Relaxed structures from a DFT study of randomly placed Al atoms on Ta sites in TaN (P-6m2); 11.8 per 100 lattice sites, or 24% of the Ta sites

They can include metastable forms, forms that only their symmetry keeps from distorting, and reference structures, such as a clean host or a free molecule. Many lattices were held, and may come from another functional. Learned potentials proposed many of the starting structures, and made any amorphous part.

A periodic cell (24 Al, 102 N and 78 Ta atoms), relaxed in PBEsol with the lattice free:
204
Lattice="8.7489 0.0339 -8.4707 5.8479 10.0665 5.622 7.2929 -7.5793 8.503" pbc="T T T"
Ta 8.755 0.012 -5.647
Al 10.33 2.485 -5.605
N 7.311 0.878 -4.256
N 8.755 -1.654 -4.229
N 11.696 -1.658 -4.246
N 10.21 0.897 -4.239
N 11.663 3.362 -4.217
N 8.81 3.504 -4.111
Ta 13.161 7.582 -2.882
Ta 10.235 -2.497 -2.808
Al 13.122 -2.499 -2.836
Ta 5.842 0.006 -2.829
Ta 8.77 0.032 -2.808
Ta 11.681 0.026 -2.797
Ta 10.214 2.55 -2.773
Ta 13.116 2.535 -2.813
Ta 7.322 2.551 -2.842
Ta 11.689 5.049 -2.84
Al 8.676 4.962 -2.596
N 10.213 5.895 -1.48
N 11.675 8.403 -1.476
N 14.603 8.425 -1.454
N 13.138 -4.147 -1.355
N 5.813 -1.714 -1.407
N 8.748 -1.679 -1.398
N 11.674 -1.639 -1.359
N 4.371 0.831 -1.42
N 7.298 0.877 -1.419
N 13.159 0.867 -1.42
N 5.856 3.374 -1.433
N 14.577 3.384 -1.433
N 13.139 5.884 -1.428
N 14.617 -1.598 -1.254
N 10.218 0.879 -1.349
N 8.733 3.376 -1.279
N 11.663 3.388 -1.347
Al 7.16 2.45 -0.075
Al 13.148 2.572 -0.077
Ta 10.207 7.584 -0.087
Ta 11.684 -5.031 0.022
Ta 7.287 -2.521 0.029
Ta 10.209 -2.505 0.021
Ta 5.834 -0.001 -0.007
Ta 8.711 -0.031 0.011
Al 11.582 -0.012 -0.048
Al 2.809 0.065 -0.014
Ta 4.338 2.504 -0.005
Al 10 2.516 0.013
Ta 16.065 2.547 -0.023
Ta 11.648 5.083 0.021
Ta 14.602 5.065 -0.021
Ta 13.141 7.57 -0.032
Ta 16.082 7.591 -0.038
Ta 14.588 -4.998 0.058
Ta 13.141 -2.474 0.062
Ta 16.021 -2.49 0.147
Al 8.641 4.977 0.118
Ta 14.528 0.105 0.156
N 12.835 0.987 1.152
N 10.067 5.932 1.214
N 5.741 -1.681 1.306
N 16.175 0.858 1.325
N 8.753 8.39 1.327
N 14.587 -6.697 1.448
N 10.19 -4.213 1.441
N 13.112 -4.189 1.431
N 2.933 -1.684 1.406
N 8.723 -1.693 1.405
N 11.656 -1.686 1.446
N 4.364 0.822 1.402
N 7.277 0.838 1.413
N 10.127 0.864 1.408
N 2.914 3.342 1.422
N 5.845 3.365 1.39
N 14.582 3.377 1.393
N 17.533 3.391 1.381
N 8.795 3.459 1.444
N 7.25 5.87 1.353
N 13.149 5.89 1.363
N 16.08 5.895 1.39
N 11.675 8.391 1.366
N 1.432 0.858 1.463
N 11.589 3.526 1.516
N 16 -4.175 1.596
N 17.513 -1.805 1.559
N 14.547 -1.654 1.66
Ta 11.634 0.025 2.748
Ta 13.114 2.49 2.733
Ta 10.208 7.503 2.746
Ta 11.628 -5.07 2.849
Al 14.419 -5.124 2.821
Al 12.883 -2.673 2.789
Ta 4.39 -2.515 2.8
Ta 10.185 -2.537 2.848
Ta 2.928 -0.02 2.82
Ta 5.83 -0.022 2.817
Ta 8.739 -0.006 2.823
Ta 17.584 -0.011 2.762
Ta 4.385 2.509 2.816
Ta 7.303 2.522 2.785
Ta 10.213 2.509 2.776
Ta 16.073 2.508 2.776
Ta 19.009 2.544 2.786
Ta 5.848 5.047 2.783
Ta 14.608 5.037 2.806
Al 3.015 5.084 2.832
Al 8.745 5.078 2.773
Ta 17.539 5.066 2.809
Ta 13.137 7.542 2.811
Ta 7.319 7.565 2.765
Ta 8.772 10.055 2.787
Ta 8.748 -5.044 2.857
Al 7.318 -2.551 2.946
Ta 16.075 -2.485 2.991
Al 11.755 4.985 2.976
Al 14.739 -0.08 3.268
N 10.202 5.768 4.033
N 17.68 -1.657 4.146
N 13.119 0.783 4.106
N 7.285 -4.151 4.241
N 13.185 -4.159 4.22
N 5.851 -1.686 4.249
N 11.723 -1.684 4.208
N 4.384 0.817 4.246
N 7.286 0.82 4.234
N 10.222 0.809 4.213
N 16.182 0.886 4.162
N 19.014 0.854 4.191
N 5.847 3.344 4.205
N 8.773 3.321 4.209
N 11.699 3.319 4.189
N 14.598 3.322 4.197
N 17.523 3.362 4.214
N 20.451 3.391 4.221
N 4.402 5.859 4.215
N 7.338 5.861 4.193
N 13.123 5.868 4.247
N 16.065 5.877 4.22
N 5.868 8.409 4.185
N 8.782 8.365 4.155
N 11.66 -6.74 4.277
N 10.193 -4.212 4.259
N 8.737 -1.7 4.293
N 14.881 -1.543 4.581
Ta 11.696 -0.026 5.631
Ta 17.544 -0.023 5.585
Ta 13.152 2.445 5.594
Ta 7.305 2.51 5.633
Ta 10.234 2.487 5.614
Ta 16.06 2.462 5.634
Ta 18.985 2.525 5.634
Ta 5.871 5.033 5.612
Ta 8.795 5.022 5.567
Ta 14.585 5.013 5.645
Al 10.1 7.503 5.621
Ta 7.339 7.552 5.59
Ta 5.863 -5.004 5.67
Ta 11.698 -5.043 5.665
Ta 7.286 -2.519 5.723
Ta 10.215 -2.52 5.689
Ta 13.165 -2.508 5.676
Ta 5.839 -0.025 5.691
Ta 8.765 -0.025 5.67
Al 11.666 4.91 5.659
Al 8.783 -5.037 5.75
Al 14.535 -0.108 5.961
N 16.046 0.698 6.967
N 10.234 0.824 7.04
N 14.6 3.305 7.035
N 17.489 3.318 7.031
N 8.781 3.35 7.02
N 11.702 3.359 7.021
N 7.326 5.87 7.008
N 10.265 5.879 6.995
N 13.135 5.865 7.023
N 8.768 -6.704 7.082
N 7.305 -4.188 7.143
N 10.177 -4.215 7.118
N 8.771 -1.676 7.143
N 11.672 -1.676 7.109
N 7.308 0.829 7.081
N 13.139 0.821 7.085
N 14.571 -1.713 7.241
Al 8.746 0.177 8.414
Al 11.682 0.153 8.427
Ta 10.242 2.54 8.434
Ta 13.142 2.523 8.433
Ta 8.801 5.035 8.421
Ta 11.698 5.043 8.439
Ta 7.301 -7.562 8.494
Ta 10.192 -2.565 8.537
Ta 13.081 -2.556 8.504
Ta 18.963 2.5 8.463
Al 16.104 2.583 8.515
Ta 8.738 -5.034 8.559
Al 14.56 -0.065 8.56
N 10.268 0.818 9.829
N 13.165 0.814 9.822
N 14.639 3.277 9.808
N 10.243 5.889 9.841
N 11.669 -1.709 9.868
N 11.721 3.363 9.856
Ta 11.712 -0.013 11.24
Ta 13.177 2.513 11.264

A periodic cell (24 Al, 102 N and 78 Ta atoms), relaxed in PBEsol with the lattice free:
204
Lattice="5.8204 -10.0864 2.8111 5.8456 -0.0125 -11.3415 10.1992 7.584 5.6632" pbc="T T T"
Ta 5.861 -0.005 -11.299
N 7.31 0.844 -9.891
Ta 10.195 -7.581 -8.509
Ta 8.746 -5.067 -8.514
Al 7.456 -2.612 -8.518
Ta 10.251 -2.538 -8.486
Al 8.923 -0.059 -8.526
Al 5.759 -0.036 -8.49
Al 10.237 2.641 -8.545
N 13.25 0.963 -7.296
N 8.722 -6.744 -7.092
N 11.663 -6.746 -7.093
N 7.289 -4.211 -7.096
N 10.204 -4.219 -7.089
N 13.118 -4.209 -7.091
N 5.81 -1.672 -7.1
N 8.737 -1.691 -7.126
N 11.711 -1.68 -7.062
N 7.277 0.829 -7.136
N 10.297 0.853 -7.059
N 11.635 3.351 -7.145
Al 13.26 2.64 -6.333
Ta 8.743 -0.008 -5.757
Ta 10.174 -7.574 -5.658
Ta 13.099 -7.588 -5.694
Ta 8.732 -5.055 -5.66
Ta 11.655 -5.063 -5.677
Ta 14.57 -5.061 -5.693
Al 13.107 -2.636 -5.683
Ta 7.29 -2.529 -5.707
Ta 10.185 -2.527 -5.675
Ta 16.016 -2.519 -5.701
Ta 5.837 0.003 -5.69
Ta 14.551 0.074 -5.736
Ta 7.303 2.503 -5.678
Ta 10.197 2.51 -5.677
Ta 16.05 2.55 -5.707
Ta 11.683 5.01 -5.66
Ta 14.621 5.044 -5.655
Al 11.501 -0.126 -5.572
Ta 2.923 -0.02 -5.63
N 11.647 -6.74 -4.262
N 14.586 -6.747 -4.285
N 10.196 -4.208 -4.27
N 13.118 -4.187 -4.262
N 16.02 -4.204 -4.268
N 18.956 -4.215 -4.273
N 8.735 -1.659 -4.298
N 14.546 -1.665 -4.282
N 17.475 -1.667 -4.276
N 13.043 0.721 -4.333
N 4.381 0.837 -4.26
N 7.312 0.817 -4.285
N 10.209 0.833 -4.305
N 18.932 0.844 -4.277
N 15.995 0.867 -4.3
N 8.763 3.332 -4.264
N 17.508 3.367 -4.279
N 10.184 -9.256 -4.236
N 8.716 -6.74 -4.25
N 7.296 -4.211 -4.244
N 5.843 -1.666 -4.247
N 11.631 -1.664 -4.234
N 11.546 3.37 -4.216
N 13.125 5.871 -4.232
N 16.051 5.917 -4.199
N 14.799 3.414 -4.14
Al 13.161 2.532 -3.719
Al 8.725 -0.007 -3.085
Ta 13.093 -2.521 -2.856
Ta 14.524 -0.009 -2.867
Ta 17.463 0.01 -2.857
Al 16.116 2.509 -2.852
Al 7.445 -7.687 -2.818
Ta 10.188 -7.57 -2.829
Ta 14.568 -5.056 -2.841
Ta 5.827 -5.033 -2.845
Al 8.83 -4.98 -2.833
Ta 11.665 -5.037 -2.845
Ta 4.388 -2.502 -2.828
Ta 7.309 -2.503 -2.837
Ta 10.196 -2.493 -2.836
Ta 16.016 -2.522 -2.847
Ta 18.944 -2.523 -2.847
Al 2.92 0.047 -2.758
Ta 5.838 0.017 -2.825
Ta 11.632 -0.009 -2.806
Ta 7.315 2.504 -2.818
Ta 10.211 2.489 -2.774
Ta 11.649 5.014 -2.794
Ta 14.572 5.029 -2.823
N 5.822 -6.714 -1.436
N 8.744 -6.741 -1.406
N 11.67 -6.724 -1.429
N 4.365 -4.199 -1.44
N 7.297 -4.214 -1.428
N 10.188 -4.218 -1.416
N 13.128 -4.21 -1.448
N 16.031 -4.211 -1.43
N 5.843 -1.661 -1.403
N 8.753 -1.712 -1.374
N 11.647 -1.674 -1.407
N 14.567 -1.687 -1.418
N 17.474 -1.674 -1.421
N 20.395 -1.679 -1.43
N 2.924 -1.646 -1.368
N 13.1 0.711 -1.382
N 4.361 0.845 -1.386
N 7.264 0.839 -1.394
N 15.998 0.865 -1.436
N 8.754 3.316 -1.364
N 14.715 3.437 -1.436
N 13.109 5.869 -1.39
N 11.547 3.377 -1.342
N 10.342 0.833 -1.183
Al 13.181 2.534 -0.887
Al 8.706 0.008 -0.349
Ta 7.283 -7.562 -0.022
Ta 10.198 -7.56 0.009
Ta 8.746 -5.068 -0.005
Ta 5.831 -5.039 -0.011
Ta 11.664 -5.049 -0.006
Al 14.575 -5.011 0.013
Ta 10.212 -2.561 0
Ta 4.364 -2.504 0.019
Ta 7.296 -2.531 0.01
Ta 13.124 -2.542 -0.003
Ta 16.021 -2.525 0.018
Ta 18.916 -2.52 0.011
Ta 5.818 0.018 0.035
Al 11.777 -0.01 0.02
Ta 14.547 0.019 0.006
Ta 17.462 0.007 0.017
Ta 7.26 2.522 -0.026
Ta 16.031 2.556 -0.012
Ta 8.725 5.02 0.047
Ta 14.588 5.054 0.001
Ta 2.92 0.011 0.05
Al 4.307 2.445 0.052
Ta 10.163 2.519 0.104
Ta 11.636 5.004 0.052
N 7.297 -9.238 1.425
N 5.82 -6.721 1.422
N 8.743 -6.732 1.405
N 11.665 -6.707 1.389
N 4.364 -4.206 1.42
N 7.295 -4.211 1.411
N 10.191 -4.234 1.42
N 13.136 -4.222 1.432
N 16.019 -4.218 1.435
N 5.84 -1.662 1.445
N 8.77 -1.711 1.42
N 11.635 -1.664 1.373
N 14.569 -1.66 1.413
N 17.477 -1.675 1.418
N 7.216 0.892 1.449
N 16.005 0.866 1.416
N 8.682 3.316 1.398
N 13.107 5.886 1.405
N 2.909 -1.663 1.456
N 4.383 0.819 1.511
N 13.072 0.775 1.46
N 5.84 3.382 1.454
N 14.646 3.427 1.47
N 10.184 5.882 1.485
N 10.312 0.986 1.637
N 11.478 3.434 1.577
Al 7.307 2.555 2.564
Al 11.657 -0.054 2.717
Ta 13.132 2.563 2.713
Ta 7.309 -7.568 2.835
Ta 5.819 -5.041 2.834
Al 8.676 -4.979 2.796
Ta 11.668 -5.042 2.83
Ta 7.296 -2.502 2.849
Ta 10.2 -2.518 2.819
Ta 13.115 -2.533 2.82
Ta 8.79 0.004 2.753
Ta 14.535 0.032 2.803
Al 16.063 -2.63 2.859
Ta 5.856 0.008 2.871
Al 10.182 2.594 2.856
Ta 11.701 5.12 2.856
Al 8.754 5.205 2.886
N 8.838 3.502 4.022
N 10.171 -4.212 4.241
N 14.566 -1.656 4.232
N 8.746 -1.626 4.217
N 11.645 -1.647 4.229
N 17.442 -1.645 4.2
N 10.153 0.875 4.247
N 13.1 0.894 4.188
N 11.68 3.396 4.22
N 8.755 -6.801 4.305
N 13.109 -4.209 4.259
N 10.21 5.927 4.273
Ta 11.607 -5.02 5.649
Ta 13.099 -2.49 5.645
Ta 11.615 0.036 5.603
Ta 14.558 0.031 5.632
Ta 13.096 2.552 5.634
Ta 16.023 -2.477 5.656
Ta 11.67 5.08 5.699
N 14.556 -1.659 7.075

A periodic cell (24 Al, 102 N and 78 Ta atoms), relaxed in PBEsol with the lattice free:
204
Lattice="-7.3044 7.5746 5.6875 -10.1852 -7.5711 -2.7958 1.4189 -7.5738 11.3197" pbc="T T T"
Al -10.139 -7.48 -2.725
N -8.728 -6.721 -1.374
Al -10.163 -7.574 -0.008
Ta -8.711 -5.041 0.033
Ta -5.82 -5.025 0.023
Ta -4.359 -2.5 0.044
Ta -11.624 -5.061 0.074
Al -7.246 -2.546 0.075
N -10.274 -9.205 1.353
N -8.746 -6.728 1.427
N -5.823 -6.722 1.441
N -13.13 -4.281 1.444
N -10.185 -4.178 1.431
N -7.283 -4.184 1.444
N -4.359 -4.202 1.443
N -8.726 -1.673 1.44
N -11.596 -1.616 1.383
N -11.675 -6.697 1.479
N -5.817 -1.668 1.482
N -2.869 -1.661 1.459
N -14.668 -1.633 1.51
N -1.43 0.804 1.553
N -4.415 0.876 1.566
Al -13.111 -2.505 2.262
Ta -10.206 -7.552 2.829
Al -8.727 -5.007 2.816
Al -1.41 -2.586 2.804
Ta -10.2 -2.502 2.842
Al -8.686 -0.051 2.816
Ta -11.673 -0.015 2.825
Al -8.908 -10.092 2.857
Ta -7.3 -7.573 2.859
Ta -11.672 -5.033 2.878
Ta -5.839 -5.041 2.859
Ta -7.279 -2.525 2.863
Ta -4.352 -2.513 2.864
Ta -14.567 -0.011 2.899
Ta -5.846 -0.017 2.879
Al -2.979 -0.031 2.863
Al -4.318 2.509 2.914
Al -7.27 2.678 2.886
N -11.562 -6.697 4.242
N -8.769 -11.797 4.29
N -10.224 -9.256 4.254
N -7.301 -9.277 4.251
N -8.745 -6.786 4.261
N -5.856 -6.736 4.264
N -10.211 -4.198 4.278
N -7.308 -4.216 4.278
N -4.378 -4.214 4.275
N -1.48 -4.201 4.257
N -11.628 -1.663 4.287
N -8.744 -1.702 4.279
N -5.829 -1.681 4.279
N -2.957 -1.627 4.277
N -13.108 0.847 4.283
N -7.282 0.84 4.266
N -4.378 0.847 4.289
N -10.2 0.858 4.255
N -11.674 3.37 4.286
N -8.75 3.356 4.281
N -5.814 3.374 4.28
N -13.111 -4.3 4.365
N -14.666 -1.632 4.351
Al -8.75 -4.989 5.533
Ta -13.126 -2.533 5.638
Ta -1.5 -2.505 5.596
Ta -8.762 -10.12 5.675
Ta -10.163 -7.579 5.659
Ta -7.329 -7.585 5.709
Al -4.4 -7.565 5.729
Ta -11.649 -5.085 5.704
Ta -5.861 -5.064 5.699
Ta -2.934 -5.059 5.686
Ta -16.057 -2.512 5.738
Ta -10.207 -2.537 5.681
Ta -7.285 -2.531 5.69
Ta -4.36 -2.516 5.708
Ta -14.586 0.017 5.716
Ta -11.657 0.002 5.676
Ta -8.74 0.003 5.66
Ta -5.83 0.023 5.699
Ta -2.915 0.012 5.722
Ta -10.206 2.53 5.694
Ta -7.292 2.522 5.681
Ta -4.368 2.523 5.708
Ta -8.762 5.045 5.723
Ta -5.853 5.065 5.721
Ta -14.58 -5.04 5.77
Al -13.21 -7.594 6.033
N -11.665 -6.839 6.975
N -8.77 -11.802 7.118
N -7.309 -9.289 7.084
N -10.24 -9.25 7.099
N -4.408 -9.246 7.115
N -5.879 -6.736 7.129
N -2.959 -6.741 7.132
N -13.074 -4.198 7.107
N -10.221 -4.236 7.139
N -7.287 -4.198 7.143
N -4.375 -4.205 7.122
N -1.488 -4.195 7.068
N -14.564 -1.671 7.098
N -11.682 -1.683 7.102
N -8.749 -1.679 7.102
N -5.82 -1.672 7.139
N -2.888 -1.691 7.097
N -10.214 0.838 7.109
N -7.301 0.842 7.109
N -4.379 0.85 7.121
N -8.751 3.373 7.097
N -5.836 3.373 7.125
N -7.325 5.892 7.108
N -8.805 -6.871 7.286
Al -11.681 -10.185 7.986
Al -1.445 -2.591 8.199
Al -10.341 -7.589 8.392
Ta -7.304 -12.628 8.521
Ta -8.797 -10.123 8.494
Ta -5.867 -10.085 8.517
Ta -4.401 -7.569 8.536
Al -7.276 -7.536 8.531
Ta -8.732 -5.064 8.488
Ta -2.937 -5.06 8.548
Ta -0.027 -5.07 8.53
Ta -5.834 -5.038 8.536
Al -11.731 -4.934 8.495
Ta -13.132 -2.518 8.502
Ta -10.231 -2.532 8.512
Ta -7.283 -2.52 8.531
Ta -11.689 -0.005 8.543
Ta -8.762 0.008 8.528
Ta -10.216 2.519 8.538
Ta -7.292 2.529 8.539
Ta -10.238 -12.684 8.599
Ta -1.497 -7.574 8.556
Al -14.796 -5.141 8.597
Ta -4.333 -2.492 8.57
Ta -5.827 0.014 8.558
Al -13.213 -7.613 8.778
N -11.62 -6.657 9.605
N -10.206 -9.165 9.836
N -7.381 -9.181 9.826
N -8.766 -11.776 9.947
N -5.852 -11.763 9.911
N -4.415 -9.251 9.931
N -1.482 -9.262 9.949
N -8.729 -6.675 9.948
N -13.183 -4.225 9.878
N -10.215 -4.201 9.914
N -7.302 -4.203 9.935
N -11.7 -1.69 9.901
N -10.241 0.83 9.934
N -0.03 -6.768 9.963
N -14.624 -6.737 9.982
N -5.869 -6.725 9.963
N -2.942 -6.735 9.958
N -1.489 -4.321 9.971
N -4.372 -4.191 9.976
N -8.771 -1.682 9.954
N -5.826 -1.682 9.978
N -7.317 0.834 9.965
N -4.39 0.89 10.04
N -5.856 3.391 9.969
N -13.178 -9.143 10.107
N -2.97 -1.614 10.069
Al -11.629 -10.11 10.694
Ta -8.757 -10.056 11.32
Ta -7.318 -7.559 11.336
Ta -10.203 -7.534 11.258
Ta -11.71 -5.065 11.272
Ta -8.778 -5.04 11.34
Ta -13.166 -2.541 11.343
Ta -10.255 -2.525 11.348
Ta -4.407 -7.56 11.388
Al -1.564 -7.528 11.416
Ta -14.611 -5.067 11.36
Ta -5.836 -5.055 11.399
Ta -2.941 -5.064 11.416
Ta -7.318 -2.521 11.38
Ta -4.361 -2.526 11.423
Ta -8.796 0.003 11.382
Ta -5.879 0.001 11.397
Ta -7.364 2.531 11.369
Al -13.302 -7.597 11.511
N -11.718 -6.773 12.708
N -8.785 -6.714 12.74
N -10.259 -4.211 12.749
N -5.882 -6.75 12.789
N -14.606 -6.733 12.816
N -1.497 -4.333 12.838
N -13.154 -4.222 12.755
N -7.318 -4.22 12.797
N -4.383 -4.205 12.846
N -8.805 -1.686 12.781
N -5.872 -1.686 12.809
N -7.345 0.834 12.798
Ta -11.708 -5.061 14.163
Ta -8.813 -5.049 14.177
Ta -10.264 -2.519 14.206
Ta -7.344 -2.52 14.217
Ta -4.418 -2.485 14.236
Ta -5.904 -0.009 14.233
N -5.903 -1.697 15.618

A periodic cell (102 N and 102 Ta atoms), relaxed in PBEsol with the lattice free:
204
Lattice="8.7678 -0.0006 -8.6198 5.8445 10.1212 5.7465 7.3068 -7.5914 8.6196" pbc="T T T"
Ta 5.845 0 -5.746
Ta 8.768 0 -5.747
Ta 10.229 2.53 -5.746
N 8.768 -1.688 -4.31
N 11.69 -1.688 -4.31
N 7.306 0.843 -4.31
N 10.229 0.843 -4.31
N 8.767 3.373 -4.31
N 11.69 3.373 -4.31
Ta 10.229 -2.531 -2.874
Ta 13.152 -2.531 -2.873
Ta 2.923 0 -2.874
Ta 5.845 0 -2.873
Ta 8.768 0 -2.873
Ta 11.69 0 -2.874
Ta 7.306 2.53 -2.873
Ta 10.229 2.53 -2.873
Ta 13.152 2.53 -2.873
Ta 8.768 5.06 -2.873
Ta 11.69 5.06 -2.873
Ta 13.151 7.59 -2.873
N 13.152 -4.218 -1.437
N 5.845 -1.687 -1.437
N 8.768 -1.688 -1.437
N 11.69 -1.688 -1.437
N 14.613 -1.688 -1.437
N 4.384 0.843 -1.437
N 7.306 0.843 -1.437
N 10.229 0.843 -1.437
N 13.152 0.843 -1.437
N 5.845 3.373 -1.437
N 8.767 3.373 -1.437
N 11.69 3.373 -1.437
N 14.613 3.373 -1.437
N 10.229 5.903 -1.437
N 13.151 5.903 -1.437
N 11.69 8.434 -1.437
N 14.612 8.434 -1.437
Ta 11.691 -5.061 0
Ta 14.613 -5.061 0
Ta 7.306 -2.531 0
Ta 10.229 -2.531 0
Ta 13.152 -2.531 0
Ta 16.074 -2.531 0
Ta 0 0 0
Ta 2.923 0 0
Ta 5.845 0 0
Ta 8.768 0 0
Ta 11.69 -0.001 0
Ta 14.613 -0.001 0
Ta 4.384 2.53 0
Ta 7.306 2.53 0
Ta 10.229 2.53 0
Ta 13.151 2.53 0
Ta 16.074 2.529 0
Ta 5.845 5.06 -0.001
Ta 8.767 5.061 0
Ta 11.69 5.06 0
Ta 14.613 5.06 0
Ta 10.229 7.591 0
Ta 13.151 7.591 0
Ta 16.074 7.59 0
N 14.613 -6.749 1.436
N 10.229 -4.218 1.437
N 13.152 -4.218 1.436
N 16.074 -4.218 1.436
N 2.923 -1.687 1.437
N 5.845 -1.687 1.437
N 8.768 -1.688 1.436
N 11.69 -1.688 1.436
N 14.613 -1.688 1.436
N 17.535 -1.688 1.436
N 1.461 0.843 1.437
N 4.384 0.843 1.437
N 7.306 0.843 1.436
N 10.229 0.843 1.436
N 13.152 0.843 1.436
N 16.074 0.842 1.436
N 2.922 3.374 1.437
N 5.845 3.373 1.436
N 8.767 3.373 1.437
N 11.69 3.373 1.437
N 14.613 3.373 1.437
N 17.535 3.373 1.437
N 7.306 5.904 1.437
N 10.228 5.903 1.437
N 13.151 5.903 1.437
N 16.074 5.903 1.437
N 8.767 8.434 1.437
N 11.69 8.434 1.437
Ta 8.768 -5.061 2.873
Ta 11.691 -5.061 2.873
Ta 14.613 -5.061 2.873
Ta 4.384 -2.53 2.873
Ta 7.307 -2.53 2.873
Ta 10.229 -2.531 2.873
Ta 13.152 -2.531 2.873
Ta 16.074 -2.531 2.873
Ta 2.923 0 2.873
Ta 5.845 0 2.873
Ta 8.768 0 2.873
Ta 11.691 0 2.873
Ta 14.613 -0.001 2.873
Ta 17.536 -0.001 2.873
Ta 4.384 2.53 2.873
Ta 7.306 2.53 2.873
Ta 10.229 2.53 2.873
Ta 13.152 2.53 2.873
Ta 16.074 2.53 2.873
Ta 18.997 2.53 2.873
Ta 2.922 5.061 2.873
Ta 5.845 5.06 2.873
Ta 8.767 5.06 2.873
Ta 11.69 5.06 2.873
Ta 14.612 5.06 2.873
Ta 17.535 5.06 2.873
Ta 7.306 7.591 2.873
Ta 10.228 7.59 2.873
Ta 13.151 7.591 2.873
N 11.69 -6.749 4.31
N 7.307 -4.218 4.31
N 10.229 -4.218 4.31
N 13.152 -4.218 4.31
N 5.845 -1.687 4.31
N 8.768 -1.687 4.31
N 11.69 -1.688 4.31
N 14.613 -1.688 4.31
N 17.535 -1.688 4.31
N 4.384 0.843 4.31
N 7.306 0.843 4.31
N 10.229 0.843 4.31
N 13.151 0.843 4.31
N 16.074 0.842 4.31
N 18.997 0.842 4.31
N 5.845 3.373 4.31
N 8.767 3.373 4.31
N 11.69 3.373 4.31
N 14.613 3.373 4.31
N 17.535 3.373 4.31
N 20.458 3.373 4.31
N 4.383 5.904 4.31
N 7.306 5.904 4.31
N 10.228 5.903 4.31
N 13.151 5.903 4.31
N 16.074 5.903 4.31
N 5.844 8.434 4.31
N 8.767 8.434 4.31
Ta 5.845 -5.061 5.746
Ta 8.768 -5.061 5.746
Ta 11.691 -5.061 5.746
Ta 7.307 -2.531 5.746
Ta 10.229 -2.531 5.746
Ta 13.152 -2.531 5.746
Ta 5.845 0 5.746
Ta 8.768 0 5.746
Ta 11.691 0 5.746
Ta 14.613 -0.001 5.746
Ta 17.535 -0.001 5.746
Ta 7.306 2.53 5.746
Ta 10.229 2.53 5.746
Ta 13.151 2.53 5.746
Ta 16.074 2.53 5.746
Ta 18.996 2.53 5.746
Ta 5.845 5.06 5.746
Ta 8.767 5.06 5.746
Ta 11.69 5.06 5.746
Ta 14.613 5.06 5.746
Ta 7.306 7.591 5.746
Ta 10.228 7.591 5.746
N 8.768 -6.748 7.183
N 7.306 -4.218 7.183
N 10.229 -4.218 7.183
N 8.768 -1.687 7.183
N 11.69 -1.688 7.183
N 14.613 -1.688 7.183
N 7.306 0.843 7.183
N 10.229 0.843 7.183
N 13.151 0.843 7.183
N 16.074 0.842 7.183
N 8.767 3.373 7.183
N 11.69 3.373 7.183
N 14.612 3.373 7.183
N 17.535 3.373 7.183
N 7.306 5.904 7.183
N 10.229 5.903 7.183
N 13.151 5.903 7.183
Ta 8.768 -5.061 8.619
Ta 10.229 -2.531 8.62
Ta 8.768 0 8.62
Ta 11.691 -0.001 8.62
Ta 14.613 -0.001 8.619
Ta 10.229 2.53 8.62
Ta 13.151 2.53 8.619
Ta 16.074 2.529 8.619
Ta 8.768 5.061 8.62
Ta 11.69 5.06 8.62
N 11.69 -1.688 10.056
N 10.229 0.843 10.056
N 13.151 0.843 10.056
N 11.69 3.373 10.056
N 14.612 3.373 10.056
N 10.228 5.904 10.056
Ta 11.69 0 11.493
Ta 13.151 2.53 11.493
